Relaxed point defects in Ba3SmIr2O9 (P63/mmc)

Each is one defect in a periodic cell, named by the atoms that it adds and removes. Nearby atoms may have rearranged, and its site needn't be the most stable one. Unless it was free, the lattice is the bulk crystal's, which may come from another functional.

One O vacancy (Ba18Ir12O53Sm6, net moment 4.5 μB), relaxed in r2SCAN:
89
Lattice="-8.8867 -5.1307 0 8.8867 -5.1307 0 0 0 14.7276" pbc="T T T"
Sm -2.959 -5.139 0.008
Sm -0.003 -0.008 0.008
O -2.948 -7.003 1.271
O 2.962 -7.021 1.263
O -1.371 -4.26 1.348
O 7.296 -4.26 1.348
O 1.387 -4.24 1.333
O 4.538 -4.24 1.333
O -0.014 -1.872 1.271
Ba 2.962 -1.791 1.278
Ba 0.012 -6.843 1.442
Ba 5.913 -6.843 1.442
O -7.293 -4.379 1.475
O -4.556 -4.379 1.475
Ir 0.01 -3.42 2.447
Ir 5.915 -3.42 2.447
Ir -5.924 -3.482 2.504
O -4.35 -7.66 3.682
O -1.577 -7.715 3.682
O 1.567 -7.674 3.682
O 4.358 -7.674 3.682
Ba -2.897 -5.14 3.682
Ba 2.962 -5.138 3.682
Ba 8.821 -5.14 3.682
O 0.017 -5.047 3.682
O 5.908 -5.047 3.682
O -1.386 -2.585 3.682
O 1.388 -2.53 3.682
Ir -5.924 -3.482 4.86
Ir 0.01 -3.42 4.917
Ir 5.915 -3.42 4.917
Ba 0.012 -6.843 5.921
Ba 5.913 -6.843 5.921
O -7.293 -4.379 5.889
O -4.556 -4.379 5.889
O -1.371 -4.26 6.016
O 7.296 -4.26 6.016
O 1.387 -4.24 6.031
O 4.538 -4.24 6.031
O -2.948 -7.003 6.093
O 2.962 -7.021 6.1
O -0.014 -1.872 6.093
Ba 2.962 -1.791 6.086
Sm 2.962 -5.159 7.368
Sm -2.959 -5.139 7.356
Sm -0.003 -0.008 7.356
O 0.025 -8.415 8.643
O -2.987 -3.284 8.643
O -7.297 -6.034 8.679
O -4.552 -6.034 8.679
O -1.388 -6.035 8.699
O 1.377 -6.026 8.707
O 4.548 -6.026 8.707
O 7.312 -6.035 8.699
O 2.962 -3.288 8.653
Ba -0.007 -3.426 8.784
Ba 5.931 -3.426 8.784
Ba 2.962 -8.543 8.853
Ir -0.003 -6.846 9.809
Ir -2.96 -1.715 9.809
Ir 2.962 -1.711 9.809
O -1.398 -7.685 11.046
O 1.401 -7.675 11.046
O -5.924 -5.217 11.046
O -0.023 -5.228 11.046
O 5.947 -5.228 11.046
Ba -2.954 -5.147 11.046
Ba 2.962 -5.107 11.046
O -1.564 -2.555 11.046
O -4.363 -2.544 11.046
O 1.56 -2.538 11.046
O 4.365 -2.538 11.046
Ba -0.008 -0.016 11.046
Ir -0.003 -6.846 12.282
Ir -2.96 -1.715 12.282
Ir 2.962 -1.711 12.282
Ba 2.962 -8.543 13.238
Ba -0.007 -3.426 13.307
Ba 5.931 -3.426 13.307
O 0.025 -8.415 13.449
O -7.297 -6.034 13.413
O -4.552 -6.034 13.413
O -1.388 -6.035 13.393
O 1.377 -6.026 13.385
O 4.548 -6.026 13.385
O 7.312 -6.035 13.393
O -2.987 -3.284 13.449
O 2.962 -3.288 13.439
Sm 2.962 -5.159 14.723
